Relaxed crystal structures

ZnMnAs2O7 (P21/c), relaxed in r2SCAN+U:
{"group": "P2_1/c", "cell": {"a": 7.29, "b": 8.654, "c": 9.575, "beta": 116.89}, "sites": [["Zn", "4e", 0.2419, 0.0594, 0.1234], ["Mn", "4e", 0.2578, 0.0556, 0.6248], ["As", "4e", 0.0225, 0.7401, 0.7153], ["As", "4e", 0.4815, 0.7464, 0.0399], ["O", "4e", 0.0064, 0.5804, 0.6105], ["O", "4e", 0.1483, 0.2465, 0.712], ["O", "4e", 0.0334, 0.5979, 0.1243], ["O", "4e", 0.2474, 0.7024, 0.8827], ["O", "4e", 0.3559, 0.2536, 0.5401], ["O", "4e", 0.4643, 0.5899, 0.6259], ["O", "4e", 0.4949, 0.0871, 0.3527]]}

Mn4Nb2O9 (P-3c1), relaxed in r2SCAN+U:
{"group": "P-3c1", "cell": {"a": 5.321, "c": 14.317}, "sites": [["Nb", "4c", 0, 0, 0.3577], ["Mn", "4d", "1/3", "2/3", 0.0182], ["Mn", "4d", "1/3", "2/3", 0.3022], ["O", "6f", 0.2782, 0, 0.25], ["O", "12g", 0.336, 0.309, 0.0858]]}

Mn4Ta2O9 (P-3c1), relaxed in r2SCAN+U:
{"group": "P-3c1", "cell": {"a": 5.324, "c": 14.349}, "sites": [["Ta", "4c", 0, 0, 0.3568], ["Mn", "4d", "1/3", "2/3", 0.0185], ["Mn", "4d", "1/3", "2/3", 0.3035], ["O", "6f", 0.2768, 0, 0.25], ["O", "12g", 0.3353, 0.3079, 0.0861]]}

Mn4Sb2O9 (P-3c1), relaxed in r2SCAN+U:
{"group": "P-3c1", "cell": {"a": 5.358, "c": 14.29}, "sites": [["Sb", "4c", 0, 0, 0.3548], ["Mn", "4d", "1/3", "2/3", 0.0206], ["Mn", "4d", "1/3", "2/3", 0.3084], ["O", "6f", 0.2751, 0, 0.25], ["O", "12g", 0.3415, 0.3121, 0.0871]]}

Mn4Sb2O9 (P-1), relaxed in r2SCAN+U:
{"group": "P-1", "cell": {"a": 16.078, "b": 5.347, "c": 5.753, "alpha": 90.94, "beta": 61.49, "gamma": 120.5}, "sites": [["Mn", "2i", 0.7339, 0.8495, 0.9206], ["Sb", "2i", 0.0675, 0.8527, 0.9684], ["Sb", "2i", 0.395, 0.8473, 0.9638], ["Mn", "2i", 0.5938, 0.653, 0.5631], ["Mn", "2i", 0.916, 0.6091, 0.6173], ["Mn", "2i", 0.2645, 0.6409, 0.5852], ["O", "2i", 0.7789, 0.7864, 0.2447], ["O", "2i", 0.0897, 0.7672, 0.2576], ["O", "2i", 0.4448, 0.7692, 0.2203], ["O", "2i", 0.662, 0.0549, 0.2292], ["O", "2i", 0.9964, 0.058, 0.222], ["O", "2i", 0.338, 0.0407, 0.2455], ["O", "2i", 0.5691, 0.4142, 0.2464], ["O", "2i", 0.906, 0.4427, 0.2176], ["O", "2i", 0.2399, 0.4707, 0.2451]]}

Mn4Sb2O9 (P3c1), relaxed in r2SCAN+U:
{"group": "P3c1", "cell": {"a": 5.368, "c": 14.061}, "sites": [["Mn", "2a", 0, 0, 0.998], ["Sb", "2b", "1/3", "2/3", 0.1531], ["Sb", "2c", "2/3", "1/3", 0.3203], ["Mn", "2a", 0, 0, 0.2847], ["Mn", "2b", "1/3", "2/3", 0.4397], ["Mn", "2c", "2/3", "1/3", 0.0921], ["O", "6d", 0.0561, 0.37, 0.0653], ["O", "6d", 0.3827, 0.0152, 0.727], ["O", "6d", 0.7072, 0.6686, 0.3873]]}

Mn4Sb2O9 (Pbcn), relaxed in r2SCAN+U:
{"group": "Pbcn", "cell": {"a": 9.247, "b": 5.391, "c": 14.378}, "sites": [["Sb", "8d", 0.9931, -0.0058, 0.3545], ["Mn", "8d", 0.3367, -0.0045, 0.3039], ["Mn", "8d", 0.3368, 0.0083, 0.5132], ["O", "4c", 0, 0.2676, 0.25], ["O", "8d", 0.1377, 0.8586, 0.2515], ["O", "8d", 0.1638, 0.1695, 0.4051], ["O", "8d", 1.011, 0.6658, 0.4104], ["O", "8d", 0.8382, 0.1476, 0.4197]]}
